Relaxed structures from a DFT study of N on O's site in amorphous In-Ga-Zn oxide (In:Ga:Zn = 2:3:1)

They can include metastable forms and reference structures, such as a clean host or a free molecule. Learned potentials proposed many of the starting structures, and made any amorphous part.

A periodic cell (Ga36In24NO101Zn12, charge -1), relaxed in HSE06:
174
Lattice="12.9499 0 0 0 12.9499 0 0 0 12.9499" pbc="T T T"
O 11.709 9.542 -0.001
In 11.688 3.085 0.092
O 7.875 6.325 0.135
O 0.238 6.862 0.141
Ga 0.072 12.739 0.429
O 0.327 1.645 0.466
Zn 9.966 10.31 0.461
O 6.303 8.782 0.592
O 5.126 0.751 0.75
Zn 9.542 5.547 0.754
O 6.687 11.361 0.947
O 1.429 11.669 1.104
In 6.511 5.148 1.267
O 3.075 5.493 1.431
O 10.141 2.023 1.492
O 2.642 2.435 1.531
O 9.445 11.938 1.49
In 3.001 0.192 1.604
Ga 8.381 2.489 1.562
O 12.696 4.079 1.602
In 12.228 8.292 1.602
O 5.455 3.37 1.691
In 1.058 5.657 1.85
O 10.337 6.818 1.923
O 1.851 8.4 1.875
Ga 7.748 12.45 1.904
O 12.023 12.528 1.965
In 3.865 7.691 2.116
Ga 6.558 9.823 2.131
O 8.263 4.251 2.186
O 10.13 9.529 2.259
O 7.463 1.175 2.487
O 5.603 6.487 2.539
Zn 5.541 1.403 2.632
In 0.781 2.451 2.601
Ga 10.859 0.828 2.676
In 3.673 3.913 2.764
O 4.877 9.553 2.816
O 7.655 8.446 3.032
O 12.915 6.837 3.065
Ga 9.45 8.038 3.05
O 4.289 12.569 3.128
O 1.624 0.595 3.245
O 12.757 9.544 3.231
In 0.597 11.599 3.161
Ga 9.576 11.056 3.253
O 7.599 11.193 3.364
Zn 11.353 5.942 3.527
O 12.028 1.938 3.613
O 1.643 4.176 3.629
Ga 1.607 8.805 3.806
Ga 4.001 10.848 3.834
Ga 6.655 7.133 3.884
O 4.424 2.173 4.026
O 10.098 12.724 4.006
Ga 8.474 4.252 4.083
O 3.063 7.608 4.074
N 2.191 10.619 4.227
O 9.248 2.498 4.412
Zn 3.131 0.78 4.527
O 8.057 6.08 4.458
O 10.532 7.567 4.532
O 4.447 4.804 4.583
O 10.241 4.879 4.635
O 9.953 10.171 4.81
O 7.013 3.451 5.005
In 11.178 3.019 5.11
In 11.807 9.284 5.136
O 12.491 11.567 5.222
Zn 6.872 11.686 5.176
Ga 5.185 3.288 5.296
O 5.777 7.656 5.38
O 5.007 11.069 5.378
Ga 1.463 4.35 5.494
In 3.946 6.529 5.601
O 0.757 8.656 5.623
Ga 8.02 1.996 5.691
Ga 9.451 6.572 5.723
Ga 10.978 12.588 5.653
O 6.936 0.554 5.845
O 12.605 4.285 6.012
O 2.531 3.035 6.096
O 2.452 0.223 6.2
O 1.952 6.001 6.172
In 1.443 11.338 6.207
O 11.183 1.341 6.335
O 8.648 8.171 6.371
Ga 9.377 9.988 6.549
O 7.544 10.395 6.572
Ga 6.84 8.449 6.675
Ga 1.053 7.433 6.923
O 10.046 11.777 7.041
O 5.312 2.779 7.059
Ga 4.387 10.734 7.051
Ga 2.138 1.73 7.263
O 11.103 9.386 7.255
O 8.734 2.49 7.356
O 9.743 5.917 7.398
O 2.722 10.252 7.437
Zn 5.845 0.831 7.471
O 12.301 6.939 7.529
O 4.443 5.964 7.601
Ga 12.236 5.072 7.682
O 5.448 9.296 7.682
O 0.515 11.653 8.146
O 5.202 12.038 8.132
O 0.537 1.804 8.224
In 10.644 1.893 8.247
Ga 4.982 4.235 8.189
O 6.975 7.278 8.205
Zn 6.719 10.794 8.292
O 2.059 7.763 8.426
In 11.513 11.162 8.448
Ga 8.715 6.872 8.588
O 11.304 3.823 8.717
O 0.813 4.856 8.672
O 3.129 1.129 8.769
Ga 7.703 2.711 8.888
Ga 11.55 7.995 8.919
O 7.104 0.963 9.043
O 3.417 3.881 9.05
In 2.579 5.819 9.089
In 5.096 7.72 9.07
O 6.531 4.097 9.196
O 11.279 0.257 9.3
O 9.687 8.37 9.272
In 2.08 9.72 9.424
In 1.174 0.225 9.476
O 12.615 9.384 9.619
O 7.983 10.926 9.65
Zn 0.361 3.268 9.664
Zn 4.311 12.728 9.89
O 9.14 2.844 10.048
O 8.64 5.836 10.131
O 3.996 9.112 10.126
Ga 3.315 2.457 10.176
O 2.535 11.732 10.183
O 4.552 6.075 10.262
O 11.656 6.592 10.272
Ga 7.457 12.615 10.315
In 10.398 4.737 10.446
Ga 9.186 9.757 10.394
O 10.668 10.877 10.523
O 1.483 2.027 10.749
In 6.664 5.626 10.734
O 4.862 1.675 10.762
O 6.496 7.83 11.007
Ga 10.796 12.818 11.028
O 1.88 6.118 11.08
O 5.871 12.089 11.057
O 8.885 0.149 11.332
O 12.451 4.222 11.348
Ga 0.081 6.004 11.395
Ga 12.465 10.125 11.394
O 1.362 9.681 11.604
Ga 9.092 2.029 11.713
O 12.502 12.103 11.718
O 10.889 1.574 11.822
O 3.267 3.436 12.009
In 4.855 9.059 11.985
O 8.876 9.274 12.129
In 3.597 5.554 12.186
Zn 2.374 11.373 12.156
O 5.673 4.745 12.336
O 2.69 0.412 12.524
O 9.959 4.181 12.467
Ga 7.592 8.028 12.5
Ga 2.019 2.13 12.608
In 5.314 2.562 12.58
O 7.65 2.412 12.795
Zn 1.782 8.241 12.835
O 4.109 10.802 12.848
Ga 5.384 12.103 12.815
O 3.692 7.605 12.909
